Relaxed structures from a DFT study of an adlayer of NH on Co/Si-terminated CoSi(100)

They can include metastable forms and reference structures, such as a clean host or a free molecule. Learned potentials proposed many of the starting structures, and made any amorphous part.

A slab (Co48H20N20Si48), relaxed in rev-vdW-DF2 with the first 48 atoms held:
136
Lattice="12.4992 0 0 -3.1248 9.3744 0 0 0 25" pbc="T T F"
Co 0 2.219 6
Co 6.25 2.219 6
Co 3.125 5.344 6
Co 9.374 5.344 6
Co 0 8.469 6
Co 6.25 8.469 6
Si 0.983 0 6.055
Si 7.232 0 6.055
Si 4.107 3.125 6.055
Si 10.357 3.125 6.055
Si 0.983 6.25 6.055
Si 7.232 6.25 6.055
Si 4.687 0.58 6.874
Si 10.937 0.58 6.874
Co 2.468 1.562 6.929
Co 8.718 1.562 6.929
Si 1.562 3.704 6.874
Si 7.812 3.704 6.874
Co -0.657 4.687 6.929
Co 5.593 4.687 6.929
Si -1.562 6.829 6.874
Si 4.687 6.829 6.874
Co 2.468 7.812 6.929
Co 8.718 7.812 6.929
Co 4.687 2.468 8.21
Co 10.937 2.468 8.21
Co 1.562 5.593 8.21
Co 7.812 5.593 8.21
Co -1.562 8.718 8.21
Co 4.687 8.718 8.21
Si 0.58 1.562 8.264
Si 6.829 1.562 8.264
Si 3.704 4.687 8.264
Si 9.954 4.687 8.264
Si 0.58 7.812 8.264
Si 6.829 7.812 8.264
Co 5.344 0 9.139
Co 11.594 0 9.139
Si 3.125 0.983 9.084
Si 9.374 0.983 9.084
Co 2.219 3.125 9.139
Co 8.469 3.125 9.139
Si 0 4.107 9.084
Si 6.25 4.107 9.084
Co -0.906 6.25 9.139
Co 5.344 6.25 9.139
Si 3.125 7.232 9.084
Si 9.374 7.232 9.084
Co 6.251 2.221 10.411
Co 0.041 2.263 10.406
Co 3.148 5.372 10.407
Si -2.123 9.358 10.441
Si 4.135 9.352 10.445
Si 10.389 3.128 10.475
Si 4.11 3.179 10.465
Co 9.38 5.289 10.479
Si 1.006 6.245 10.478
Si 7.238 6.265 10.484
Co -0.01 8.416 10.453
Co 6.259 8.435 10.478
Si 4.646 0.561 11.251
Si 10.916 0.558 11.274
Co 2.467 1.553 11.266
Co 8.716 1.58 11.258
Si 1.608 3.729 11.288
Si 7.767 3.661 11.307
Co 2.486 7.843 11.269
Co 8.751 7.851 11.296
Si -1.629 6.776 11.353
Si 4.593 6.881 11.408
Co -0.622 4.736 11.508
Co 5.518 4.78 11.483
Co 11.095 2.316 12.496
Co 4.661 2.359 12.514
Si 6.781 1.384 12.613
Co 7.889 5.538 12.58
Co 1.825 5.667 12.64
Si 0.666 7.902 12.632
Co -1.492 8.603 12.571
Co 4.856 8.829 12.629
Si 0.662 1.372 12.651
Si 6.953 7.975 12.722
Si 9.955 4.575 12.771
Si 3.801 4.482 13.076
Co 2.136 3.102 13.387
Co 8.043 3.045 13.618
Si 6.276 4.377 13.586
Si 0.285 4.408 13.657
Co 4.964 0.014 13.789
N 6.145 2.604 13.807
N 0.17 2.662 13.785
N 9.903 3.157 13.789
Co -1.248 6.144 13.833
Co 4.899 6.474 13.757
N 0.547 6.585 13.781
N 6.751 6.581 13.772
N -0.089 9.131 13.872
N 0.581 0.038 13.996
N 9.309 0.121 14.045
Co 11.2 0.069 13.995
N 9.291 5.971 13.981
N 3.001 6.426 14.037
N 6.808 0.032 14.071
Si 3.368 1.478 14.108
N 4.893 4.731 14.584
Si 9.578 7.685 14.635
H -0.109 2.284 14.738
H 7.159 6.797 14.714
H 0.896 6.908 14.707
H -0.34 8.586 14.746
H 1.079 0.481 14.796
H 7.227 0.701 14.786
Si 9.638 1.766 14.832
H 6.013 2.289 14.774
H 9.041 5.422 14.823
H 2.836 5.766 14.822
H 5.917 8.883 14.835
Si 3.337 7.904 15.006
N -0.494 4.761 15.218
N 2.536 2.253 15.338
N -1.446 7.354 15.412
N 8.12 2.16 15.48
N 8.147 8.033 15.489
N 11.126 1.435 15.563
H -1.023 3.982 15.627
H 4.755 4.888 15.588
N 4.719 7.196 15.641
N 1.846 8.438 15.59
H -0.024 5.316 15.934
H 2.977 2.888 16.006
H 5.519 7.605 16.127
H 8.053 2.872 16.215
H -1.501 6.795 16.269
H 8.315 8.524 16.373
H 1.756 9.101 16.365
H 11.149 0.973 16.474

A slab (Co48H20N20Si48), relaxed in rev-vdW-DF2 with the first 48 atoms held:
136
Lattice="12.4992 0 0 -3.1248 9.3744 0 0 0 25" pbc="T T F"
Co 0 2.219 6
Co 6.25 2.219 6
Co 3.125 5.344 6
Co 9.374 5.344 6
Co 0 8.469 6
Co 6.25 8.469 6
Si 0.983 0 6.055
Si 7.232 0 6.055
Si 4.107 3.125 6.055
Si 10.357 3.125 6.055
Si 0.983 6.25 6.055
Si 7.232 6.25 6.055
Si 4.687 0.58 6.874
Si 10.937 0.58 6.874
Co 2.468 1.562 6.929
Co 8.718 1.562 6.929
Si 1.562 3.704 6.874
Si 7.812 3.704 6.874
Co -0.657 4.687 6.929
Co 5.593 4.687 6.929
Si -1.562 6.829 6.874
Si 4.687 6.829 6.874
Co 2.468 7.812 6.929
Co 8.718 7.812 6.929
Co 4.687 2.468 8.21
Co 10.937 2.468 8.21
Co 1.562 5.593 8.21
Co 7.812 5.593 8.21
Co -1.562 8.718 8.21
Co 4.687 8.718 8.21
Si 0.58 1.562 8.264
Si 6.829 1.562 8.264
Si 3.704 4.687 8.264
Si 9.954 4.687 8.264
Si 0.58 7.812 8.264
Si 6.829 7.812 8.264
Co 5.344 0 9.139
Co 11.594 0 9.139
Si 3.125 0.983 9.084
Si 9.374 0.983 9.084
Co 2.219 3.125 9.139
Co 8.469 3.125 9.139
Si 0 4.107 9.084
Si 6.25 4.107 9.084
Co -0.906 6.25 9.139
Co 5.344 6.25 9.139
Si 3.125 7.232 9.084
Si 9.374 7.232 9.084
Co -0.001 2.222 10.365
Co 6.247 2.201 10.377
Co 9.341 5.299 10.425
Co 3.152 5.375 10.414
Si 7.247 6.23 10.447
Si 1.002 6.264 10.446
Si 1.015 0.062 10.464
Si 4.114 3.085 10.459
Si 10.344 3.088 10.471
Co 0.055 8.469 10.461
Co 6.27 8.525 10.453
Si 7.245 0.056 10.557
Si 4.696 0.58 11.349
Si 10.989 0.609 11.345
Si 1.448 3.64 11.335
Co -0.686 4.691 11.252
Co 5.585 4.678 11.281
Si -1.614 6.803 11.259
Si 4.703 6.817 11.266
Co 8.751 7.858 11.309
Co 2.449 1.632 11.432
Si 7.697 3.614 11.357
Co 8.694 1.582 11.53
Co 2.481 7.879 11.543
Co 1.678 5.489 12.449
Co -1.539 8.675 12.513
Co 4.842 2.385 12.578
Co 11.168 2.507 12.56
Si 3.794 4.551 12.596
Si 9.894 4.617 12.602
Co 7.724 5.471 12.598
Si 6.985 7.666 12.615
Si 0.519 7.729 12.736
Co 4.933 8.595 12.664
Si 0.846 1.387 13.169
Si 7.011 1.176 13.384
Co -1.307 6.165 13.543
Co 5.337 6.287 13.527
Co 11.676 0.13 13.649
Co 8.097 3.127 13.712
Co 1.809 3.331 13.748
N 3.202 5.792 13.728
Co 5.127 0.079 13.797
N 9.209 5.922 13.792
N 0.528 6.296 13.777
Si 3.062 7.508 13.767
N 6.638 8.997 13.805
N 6.179 2.939 13.896
N -0.083 3.34 13.894
N 3.697 3.276 13.918
N 9.946 3.31 13.873
Si 9.637 7.618 13.913
N -0.078 9.021 13.88
Si 9.803 1.426 14.164
Si 3.393 1.459 14.267
N 4.628 7.813 14.372
Si 6.581 4.618 14.512
H -0.382 2.707 14.702
H 10.341 3.764 14.732
H 3.113 5.404 14.679
H 9.104 5.53 14.736
H 6.602 8.522 14.724
N 8.157 1.439 14.8
N 1.738 1.644 14.758
H 5.85 2.452 14.793
H 4.156 3.703 14.752
Si 0.231 4.883 14.813
H -0.345 8.593 14.78
N 11.154 1.333 15.216
N 2.186 7.989 15.239
H 4.894 8.349 15.2
N 5.256 5.322 15.294
N 8.953 8.255 15.306
N 4.708 1.256 15.353
N -1.277 5.346 15.427
N 7.816 3.984 15.499
H 1.286 7.583 15.497
N 1.56 4.189 15.565
H 7.907 1.906 15.686
H 1.393 2.001 15.657
H -2.947 8.856 15.88
H 11.08 0.688 16.01
H 8.597 4.458 15.957
H 2.737 8.268 16.049
H 2.314 4.623 16.099
H 5.479 5.939 16.083
H -1.357 6.073 16.145
H 4.584 0.677 16.188

A slab (Co48H21N21Si48), relaxed in rev-vdW-DF2 with the first 48 atoms held:
138
Lattice="12.4992 0 0 -3.1248 9.3744 0 0 0 25" pbc="T T F"
Co 0 2.219 6
Co 6.25 2.219 6
Co 3.125 5.344 6
Co 9.374 5.344 6
Co 0 8.469 6
Co 6.25 8.469 6
Si 0.983 0 6.055
Si 7.232 0 6.055
Si 4.107 3.125 6.055
Si 10.357 3.125 6.055
Si 0.983 6.25 6.055
Si 7.232 6.25 6.055
Si 4.687 0.58 6.874
Si 10.937 0.58 6.874
Co 2.468 1.562 6.929
Co 8.718 1.562 6.929
Si 1.562 3.704 6.874
Si 7.812 3.704 6.874
Co -0.657 4.687 6.929
Co 5.593 4.687 6.929
Si -1.562 6.829 6.874
Si 4.687 6.829 6.874
Co 2.468 7.812 6.929
Co 8.718 7.812 6.929
Co 4.687 2.468 8.21
Co 10.937 2.468 8.21
Co 1.562 5.593 8.21
Co 7.812 5.593 8.21
Co -1.562 8.718 8.21
Co 4.687 8.718 8.21
Si 0.58 1.562 8.264
Si 6.829 1.562 8.264
Si 3.704 4.687 8.264
Si 9.954 4.687 8.264
Si 0.58 7.812 8.264
Si 6.829 7.812 8.264
Co 5.344 0 9.139
Co 11.594 0 9.139
Si 3.125 0.983 9.084
Si 9.374 0.983 9.084
Co 2.219 3.125 9.139
Co 8.469 3.125 9.139
Si 0 4.107 9.084
Si 6.25 4.107 9.084
Co -0.906 6.25 9.139
Co 5.344 6.25 9.139
Si 3.125 7.232 9.084
Si 9.374 7.232 9.084
Co 6.232 2.187 10.421
Si 10.375 3.11 10.428
Co 9.354 5.313 10.424
Si 1.004 6.229 10.429
Co -0.016 8.435 10.421
Si 4.127 9.358 10.427
Si 1 0.027 10.476
Co 0.037 2.208 10.472
Si 4.124 3.156 10.478
Co 3.162 5.331 10.479
Si 7.247 6.278 10.48
Co 6.286 8.456 10.476
Si 4.633 0.48 11.292
Si 10.928 0.65 11.31
Co 8.732 1.562 11.262
Si 7.754 3.608 11.292
Si 1.552 3.77 11.32
Co -0.646 4.686 11.264
Si -1.619 6.73 11.292
Si 4.678 6.897 11.319
Co 2.481 7.809 11.265
Co 2.491 1.641 11.436
Co 5.615 4.771 11.436
Co 8.743 7.897 11.434
Co 4.732 2.312 12.53
Co 7.845 5.434 12.539
Co -1.521 8.556 12.532
Si 6.808 1.353 12.614
Co 11.027 2.498 12.58
Si 9.93 4.476 12.624
Co 1.656 5.618 12.591
Si 0.563 7.589 12.615
Co 4.772 8.75 12.581
Si 0.614 1.811 12.681
Si 3.757 4.958 12.697
Si 6.871 8.088 12.685
N 0.624 0.409 13.703
Si 3.192 1.224 13.685
Co 8.029 2.923 13.708
N 3.733 3.528 13.682
Si 6.328 4.377 13.745
Co -1.344 6.054 13.723
N 6.876 6.679 13.687
Si 9.437 7.492 13.707
Co 1.789 9.173 13.713
Co 11.321 0.113 13.837
N 6.134 2.609 13.836
Co 1.937 3.221 13.826
N 9.261 5.727 13.829
Co 5.079 6.367 13.837
N -0.102 8.834 13.819
N -0.025 3.037 13.993
N 9.854 3.108 13.997
N 0.483 6.222 14.011
N 3.112 6.167 14.018
N 6.227 9.304 13.989
N 3.609 9.351 14.003
H 1.053 0.583 14.634
H 4.137 3.622 14.619
H 7.265 6.801 14.641
H 7.156 0.592 14.781
Si 9.593 1.508 14.82
H 5.951 2.217 14.768
H -0.318 2.393 14.799
H 10.28 3.728 14.782
Si 0.225 4.62 14.821
H 9.037 5.381 14.77
H 2.81 5.52 14.815
H 0.905 6.841 14.788
Si 3.354 7.754 14.848
H -0.308 8.485 14.762
H 5.915 8.649 14.793
N 2.46 1.75 15.14
N 5.803 5.03 15.214
N 8.711 8.027 15.157
N 11.119 1.221 15.502
N 8.069 1.898 15.463
N 1.749 4.32 15.511
N -1.306 4.995 15.456
N 4.896 7.509 15.486
N 1.823 8.143 15.47
H 3.061 2.202 15.838
H 5.147 4.536 15.826
H 9.327 8.49 15.836
H 7.998 2.558 16.245
H 11.166 0.592 16.309
H 1.761 3.668 16.302
H -1.406 5.624 16.258
H 5.132 6.885 16.259
H 1.732 8.783 16.266

A slab (Co48H21N21Si48), relaxed in rev-vdW-DF2 with the first 48 atoms held:
138
Lattice="12.4992 0 0 -3.1248 9.3744 0 0 0 25" pbc="T T F"
Co 0 2.219 6
Co 6.25 2.219 6
Co 3.125 5.344 6
Co 9.374 5.344 6
Co 0 8.469 6
Co 6.25 8.469 6
Si 0.983 0 6.055
Si 7.232 0 6.055
Si 4.107 3.125 6.055
Si 10.357 3.125 6.055
Si 0.983 6.25 6.055
Si 7.232 6.25 6.055
Si 4.687 0.58 6.874
Si 10.937 0.58 6.874
Co 2.468 1.562 6.929
Co 8.718 1.562 6.929
Si 1.562 3.704 6.874
Si 7.812 3.704 6.874
Co -0.657 4.687 6.929
Co 5.593 4.687 6.929
Si -1.562 6.829 6.874
Si 4.687 6.829 6.874
Co 2.468 7.812 6.929
Co 8.718 7.812 6.929
Co 4.687 2.468 8.21
Co 10.937 2.468 8.21
Co 1.562 5.593 8.21
Co 7.812 5.593 8.21
Co -1.562 8.718 8.21
Co 4.687 8.718 8.21
Si 0.58 1.562 8.264
Si 6.829 1.562 8.264
Si 3.704 4.687 8.264
Si 9.954 4.687 8.264
Si 0.58 7.812 8.264
Si 6.829 7.812 8.264
Co 5.344 0 9.139
Co 11.594 0 9.139
Si 3.125 0.983 9.084
Si 9.374 0.983 9.084
Co 2.219 3.125 9.139
Co 8.469 3.125 9.139
Si 0 4.107 9.084
Si 6.25 4.107 9.084
Co -0.906 6.25 9.139
Co 5.344 6.25 9.139
Si 3.125 7.232 9.084
Si 9.374 7.232 9.084
Co 6.23 2.185 10.422
Si 10.376 3.108 10.427
Co 9.354 5.309 10.422
Si 1.002 6.233 10.427
Co -0.02 8.434 10.422
Si 4.127 9.358 10.427
Si 0.998 0.027 10.481
Co 0.039 2.206 10.477
Si 4.123 3.151 10.481
Co 3.164 5.331 10.477
Si 7.248 6.276 10.481
Co 6.289 8.456 10.477
Si 4.628 0.476 11.293
Si 10.932 0.651 11.315
Co 8.732 1.56 11.262
Si 7.753 3.6 11.293
Si 1.557 3.776 11.314
Co -0.642 4.684 11.262
Si -1.622 6.725 11.292
Si 4.682 6.901 11.315
Co 2.482 7.81 11.262
Co 2.491 1.643 11.43
Co 5.617 4.768 11.429
Co 8.741 7.893 11.43
Co 4.721 2.296 12.538
Co 7.846 5.42 12.538
Co -1.529 8.544 12.537
Si 6.803 1.35 12.619
Co 11.023 2.504 12.58
Si 9.928 4.475 12.619
Co 1.649 5.628 12.58
Si 0.554 7.599 12.619
Co 4.774 8.753 12.58
Si 0.627 1.853 12.689
Si 3.753 4.975 12.69
Si 6.877 8.101 12.69
N 0.621 0.422 13.661
Si 3.181 1.232 13.722
Co 8.019 2.913 13.723
N 3.745 3.546 13.663
Si 6.306 4.358 13.723
Co -1.355 6.038 13.722
N 6.871 6.672 13.663
Si 9.43 7.482 13.72
Co 1.769 9.162 13.723
Co 11.325 0.123 13.819
N 6.123 2.596 13.848
Co 1.95 3.248 13.82
N 9.249 5.72 13.847
Co 5.075 6.372 13.819
N -0.127 8.844 13.847
N -0.015 3.055 14.003
N 9.846 3.095 14.001
N 0.473 6.219 14.001
N 3.11 6.178 14.002
N 3.597 9.345 14.001
N 6.234 9.304 14.003
H 0.96 0.449 14.627
H 4.085 3.573 14.629
H 7.211 6.699 14.629
H 7.146 0.59 14.78
Si 9.6 1.502 14.844
H 5.917 2.215 14.78
H -0.344 2.398 14.798
H 10.27 3.715 14.779
Si 0.226 4.627 14.844
H 9.042 5.34 14.78
H 2.783 5.522 14.798
H 0.898 6.838 14.779
Si 3.351 7.752 14.842
H -0.333 8.463 14.779
H 5.905 8.648 14.798
N 2.693 1.909 15.197
N 5.818 5.035 15.197
N 8.945 8.159 15.196
N 11.146 1.255 15.486
N 8.068 1.877 15.472
N 1.77 4.379 15.487
N -1.306 5.003 15.472
N 4.894 7.504 15.487
N 1.818 8.125 15.47
H 2.038 1.401 15.802
H 5.164 4.527 15.803
H 8.293 7.65 15.802
H 11.345 0.605 16.25
H 7.972 2.526 16.26
H 1.966 3.729 16.251
H -1.402 5.652 16.26
H 5.09 6.854 16.251
H 1.72 8.772 16.259

A slab (Co48H21N21Si48), relaxed in rev-vdW-DF2 with the first 48 atoms held:
138
Lattice="12.4992 0 0 -3.1248 9.3744 0 0 0 25" pbc="T T F"
Co 0 2.219 6
Co 6.25 2.219 6
Co 3.125 5.344 6
Co 9.374 5.344 6
Co 0 8.469 6
Co 6.25 8.469 6
Si 0.983 0 6.055
Si 7.232 0 6.055
Si 4.107 3.125 6.055
Si 10.357 3.125 6.055
Si 0.983 6.25 6.055
Si 7.232 6.25 6.055
Si 4.687 0.58 6.874
Si 10.937 0.58 6.874
Co 2.468 1.562 6.929
Co 8.718 1.562 6.929
Si 1.562 3.704 6.874
Si 7.812 3.704 6.874
Co -0.657 4.687 6.929
Co 5.593 4.687 6.929
Si -1.562 6.829 6.874
Si 4.687 6.829 6.874
Co 2.468 7.812 6.929
Co 8.718 7.812 6.929
Co 4.687 2.468 8.21
Co 10.937 2.468 8.21
Co 1.562 5.593 8.21
Co 7.812 5.593 8.21
Co -1.562 8.718 8.21
Co 4.687 8.718 8.21
Si 0.58 1.562 8.264
Si 6.829 1.562 8.264
Si 3.704 4.687 8.264
Si 9.954 4.687 8.264
Si 0.58 7.812 8.264
Si 6.829 7.812 8.264
Co 5.344 0 9.139
Co 11.594 0 9.139
Si 3.125 0.983 9.084
Si 9.374 0.983 9.084
Co 2.219 3.125 9.139
Co 8.469 3.125 9.139
Si 0 4.107 9.084
Si 6.25 4.107 9.084
Co -0.906 6.25 9.139
Co 5.344 6.25 9.139
Si 3.125 7.232 9.084
Si 9.374 7.232 9.084
Co 6.245 2.177 10.4
Si 10.394 3.089 10.412
Si 4.136 3.165 10.447
Co 9.383 5.332 10.407
Si 7.249 6.301 10.45
Co 6.292 8.474 10.419
Si 4.135 9.357 10.431
Co 0.044 2.185 10.467
Co 3.165 5.372 10.46
Si 0.989 6.268 10.456
Co -0.073 8.42 10.524
Si -2.148 9.347 10.557
Si 4.613 0.509 11.281
Co 2.521 1.644 11.347
Co 8.733 1.571 11.26
Si 7.751 3.635 11.251
Si 1.564 3.744 11.276
Co -0.672 4.689 11.322
Co 5.604 4.75 11.343
Si -1.612 6.759 11.309
Si 4.718 6.905 11.31
Co 2.465 7.872 11.345
Si 10.881 0.58 11.359
Co 8.69 7.855 11.583
Co 4.767 2.318 12.485
Co 11.092 2.477 12.536
Co 7.798 5.467 12.462
Co 1.646 5.585 12.512
Si 6.835 1.383 12.606
Si 9.865 4.39 12.584
Co 4.848 8.767 12.569
Si 0.691 1.738 12.659
Si 3.799 4.968 12.659
Si 0.67 7.645 12.83
Co -1.542 8.345 12.927
Si 6.852 7.699 12.979
Co 1.98 3.222 13.645
Co 11.199 0.172 13.711
N 0.548 0.38 13.731
Co 8.089 2.942 13.655
N 3.803 3.525 13.656
Co -1.304 5.95 13.719
Co 5.292 6.378 13.709
N 6.182 2.692 13.765
Si 6.436 4.433 13.77
Si 9.142 7.268 13.788
N 9.269 0.146 13.883
N 0.047 3.014 13.898
N 9.216 5.541 13.851
N 3.132 6.1 13.928
N 0.52 6.215 13.929
Co 1.771 9.308 13.921
N 6.766 0.095 13.986
Si 3.253 1.527 14.02
N 9.935 3.047 13.965
N -0.108 9.107 13.984
Si 3.511 7.742 14.525
H 4.168 3.639 14.612
N 7.778 7.801 14.599
H 0.864 0.565 14.692
H 5.831 2.295 14.682
H -0.229 2.409 14.72
H 10.403 3.692 14.724
Si 0.38 4.628 14.724
N -1.891 7.452 14.658
H 5.854 8.859 14.684
H 7.188 0.668 14.785
H 9.031 5.134 14.776
H 2.859 5.494 14.76
Si 9.594 1.571 14.889
H -0.234 8.736 14.932
N 6.016 5.161 15.218
N 4.419 1.421 15.309
N 4.993 7.554 15.32
N 1.862 4.172 15.431
N -1.177 4.841 15.398
N 11.123 1.139 15.491
N 8.088 2.041 15.496
H 7.357 7.638 15.515
H -1.634 7.89 15.549
N 2.083 8.051 15.534
H 1.436 7.263 15.645
H 5.295 4.756 15.826
H 5.112 6.93 16.12
H 11.196 0.448 16.244
H 4.126 0.962 16.18
H 1.863 3.525 16.224
H -1.327 5.48 16.186
H 7.952 2.712 16.257
H 2.198 8.603 16.386

A slab (Co48H21N21Si48), relaxed in rev-vdW-DF2 with the first 48 atoms held:
138
Lattice="12.4992 0 0 -3.1248 9.3744 0 0 0 25" pbc="T T F"
Co 0 2.219 6
Co 6.25 2.219 6
Co 3.125 5.344 6
Co 9.374 5.344 6
Co 0 8.469 6
Co 6.25 8.469 6
Si 0.983 0 6.055
Si 7.232 0 6.055
Si 4.107 3.125 6.055
Si 10.357 3.125 6.055
Si 0.983 6.25 6.055
Si 7.232 6.25 6.055
Si 4.687 0.58 6.874
Si 10.937 0.58 6.874
Co 2.468 1.562 6.929
Co 8.718 1.562 6.929
Si 1.562 3.704 6.874
Si 7.812 3.704 6.874
Co -0.657 4.687 6.929
Co 5.593 4.687 6.929
Si -1.562 6.829 6.874
Si 4.687 6.829 6.874
Co 2.468 7.812 6.929
Co 8.718 7.812 6.929
Co 4.687 2.468 8.21
Co 10.937 2.468 8.21
Co 1.562 5.593 8.21
Co 7.812 5.593 8.21
Co -1.562 8.718 8.21
Co 4.687 8.718 8.21
Si 0.58 1.562 8.264
Si 6.829 1.562 8.264
Si 3.704 4.687 8.264
Si 9.954 4.687 8.264
Si 0.58 7.812 8.264
Si 6.829 7.812 8.264
Co 5.344 0 9.139
Co 11.594 0 9.139
Si 3.125 0.983 9.084
Si 9.374 0.983 9.084
Co 2.219 3.125 9.139
Co 8.469 3.125 9.139
Si 0 4.107 9.084
Si 6.25 4.107 9.084
Co -0.906 6.25 9.139
Co 5.344 6.25 9.139
Si 3.125 7.232 9.084
Si 9.374 7.232 9.084
Co 6.231 2.178 10.407
Si 10.397 3.079 10.423
Co 9.372 5.314 10.41
Si 0.991 6.216 10.435
Co -0.091 8.453 10.449
Co 6.313 8.474 10.409
Si 4.153 9.358 10.414
Co 0.06 2.191 10.503
Si 4.122 3.184 10.465
Co 3.136 5.347 10.503
Si 7.247 6.283 10.464
Si -2.173 9.35 10.575
Co 2.538 7.826 11.23
Si 4.644 0.517 11.258
Co 8.729 1.565 11.257
Si 7.737 3.622 11.261
Co -0.667 4.674 11.336
Si -1.627 6.715 11.294
Si 4.735 6.913 11.306
Si 10.882 0.573 11.376
Co 2.508 1.668 11.425
Si 1.554 3.784 11.361
Co 5.593 4.762 11.364
Co 8.671 7.83 11.59
Co 4.747 2.373 12.507
Co 7.801 5.43 12.49
Si 0.64 7.699 12.473
Co 4.888 8.779 12.543
Si 6.804 1.374 12.596
Co 11.082 2.472 12.563
Si 9.868 4.386 12.607
Co 1.571 5.676 12.647
Si 0.669 1.76 12.713
Si 3.772 5.079 12.713
Co -1.591 8.228 12.898
Si 6.854 7.664 12.993
Si 3.244 1.228 13.649
N 3.783 3.611 13.645
Co 1.898 9.209 13.605
Co 11.2 0.147 13.714
N 0.572 0.338 13.709
Co 8.037 2.923 13.682
N 6.133 2.681 13.825
Co 2.013 3.206 13.834
Si 6.394 4.439 13.8
Co 5.272 6.401 13.772
Si 9.151 7.257 13.842
N 0.023 8.844 13.784
N 6.819 0.031 13.938
N 9.276 0.125 13.885
N 9.206 5.53 13.889
Co -1.314 5.889 13.85
N 0.057 2.936 14.04
N 9.887 3.023 13.967
N 3.08 6.19 13.997
N 0.494 5.995 14.163
H 4.146 3.637 14.606
N 7.771 7.785 14.621
H 0.887 0.485 14.673
H 7.19 0.625 14.746
N -1.878 7.438 14.713
H 0.083 8.486 14.747
H 5.85 8.842 14.681
H -0.27 2.267 14.806
H 5.926 2.284 14.752
H 10.334 3.658 14.764
H 8.985 5.11 14.799
H 2.807 5.548 14.81
H 0.856 6.722 14.822
Si 3.405 7.781 14.765
Si 9.574 1.543 14.889
Si 0.295 4.449 14.981
N 2.816 1.852 15.165
N 6.006 5.171 15.259
N 4.961 7.556 15.389
N 11.102 1.114 15.499
N 8.058 1.997 15.502
N -1.302 4.717 15.524
H 7.357 7.643 15.544
H -1.538 7.965 15.522
N 1.922 8.257 15.45
N 1.856 4.243 15.587
H 2.172 1.328 15.768
H 5.281 4.787 15.876
H 5.15 6.967 16.202
H 1.956 8.979 16.18
H 11.178 0.431 16.258
H 7.953 2.668 16.269
H 2.135 3.56 16.294
H -1.499 5.331 16.321

A slab (Co48H24N24Si48), relaxed in rev-vdW-DF2 with the first 48 atoms held:
144
Lattice="12.4992 0 0 -3.1248 9.3744 0 0 0 25" pbc="T T F"
Co 0 2.219 6
Co 6.25 2.219 6
Co 3.125 5.344 6
Co 9.374 5.344 6
Co 0 8.469 6
Co 6.25 8.469 6
Si 0.983 0 6.055
Si 7.232 0 6.055
Si 4.107 3.125 6.055
Si 10.357 3.125 6.055
Si 0.983 6.25 6.055
Si 7.232 6.25 6.055
Si 4.687 0.58 6.874
Si 10.937 0.58 6.874
Co 2.468 1.562 6.929
Co 8.718 1.562 6.929
Si 1.562 3.704 6.874
Si 7.812 3.704 6.874
Co -0.657 4.687 6.929
Co 5.593 4.687 6.929
Si -1.562 6.829 6.874
Si 4.687 6.829 6.874
Co 2.468 7.812 6.929
Co 8.718 7.812 6.929
Co 4.687 2.468 8.21
Co 10.937 2.468 8.21
Co 1.562 5.593 8.21
Co 7.812 5.593 8.21
Co -1.562 8.718 8.21
Co 4.687 8.718 8.21
Si 0.58 1.562 8.264
Si 6.829 1.562 8.264
Si 3.704 4.687 8.264
Si 9.954 4.687 8.264
Si 0.58 7.812 8.264
Si 6.829 7.812 8.264
Co 5.344 0 9.139
Co 11.594 0 9.139
Si 3.125 0.983 9.084
Si 9.374 0.983 9.084
Co 2.219 3.125 9.139
Co 8.469 3.125 9.139
Si 0 4.107 9.084
Si 6.25 4.107 9.084
Co -0.906 6.25 9.139
Co 5.344 6.25 9.139
Si 3.125 7.232 9.084
Si 9.374 7.232 9.084
Co 6.186 2.184 10.438
Si 10.381 3.083 10.436
Co 9.311 5.309 10.438
Si 1.006 6.207 10.436
Co -0.063 8.433 10.438
Si 4.131 9.333 10.436
Co 0.028 2.184 10.479
Si 4.117 3.096 10.511
Co 3.153 5.309 10.479
Si 7.241 6.221 10.51
Co 6.278 8.434 10.479
Si -2.133 9.345 10.511
Si 4.622 0.506 11.276
Co 2.516 1.605 11.307
Co 8.755 1.561 11.277
Si 7.746 3.631 11.277
Co -0.619 4.686 11.277
Co 5.641 4.73 11.307
Si -1.628 6.756 11.276
Co 2.506 7.81 11.277
Co 8.766 7.854 11.307
Si 10.937 0.604 11.36
Si 1.562 3.729 11.36
Si 4.687 6.854 11.36
Si 6.853 1.476 12.505
Si 9.978 4.601 12.505
Si 0.603 7.726 12.505
Si 0.647 1.664 12.624
Co 11.003 2.538 12.605
Si 3.771 4.788 12.624
Co 1.628 5.663 12.605
Si 6.896 7.913 12.623
Co 4.753 8.787 12.605
Co 4.697 1.937 12.961
Co 7.821 5.061 12.962
Co -1.553 8.185 12.963
N 0.617 0.256 13.638
N 3.741 3.381 13.638
N 6.867 6.507 13.638
Co 8.184 2.782 13.848
Co 2.017 2.918 13.753
Co -1.189 5.905 13.849
Co 5.142 6.044 13.752
Co 1.935 9.03 13.848
Co 8.267 9.168 13.753
N 6.245 2.593 13.904
N 9.371 5.716 13.905
N -0.004 8.841 13.905
N 0.019 2.797 13.987
N 3.144 5.922 13.986
N 6.269 9.047 13.986
N 9.991 2.624 14.178
N 0.617 5.748 14.179
N 3.741 8.874 14.179
H 0.866 0.396 14.653
H 6.338 1.975 14.726
H -0.255 2.099 14.736
H 3.991 3.52 14.653
H 9.463 5.098 14.726
H 2.87 5.224 14.736
H 7.116 6.645 14.653
H 0.09 8.223 14.727
H 5.996 8.349 14.736
H 7.261 0.224 14.848
Si 2.779 1.043 14.822
N 4.509 1.192 14.752
H 10.386 3.349 14.847
Si 5.903 4.169 14.822
N 7.633 4.317 14.754
H 1.012 6.473 14.848
Si 9.029 7.293 14.822
N -1.741 7.441 14.754
Si 9.706 1.119 15.014
Si 0.332 4.243 15.015
Si 3.457 7.369 15.014
N 8.138 1.545 15.527
H 4.917 1.787 15.526
N -1.237 4.67 15.528
H 8.04 4.914 15.527
N 1.888 7.795 15.527
H -1.334 8.037 15.527
N 11.244 0.662 15.562
N 1.869 3.787 15.564
N 4.995 6.912 15.563
N 2.066 0.389 16.169
N 5.188 3.515 16.167
N 8.314 6.638 16.168
H 7.973 2.154 16.336
H -1.402 5.278 16.337
H 1.725 8.405 16.335
H 11.471 0.106 16.387
H 2.094 3.226 16.387
H 5.219 6.351 16.386
H 1.594 0.917 16.901
H 4.717 4.044 16.9
H 7.839 7.167 16.898
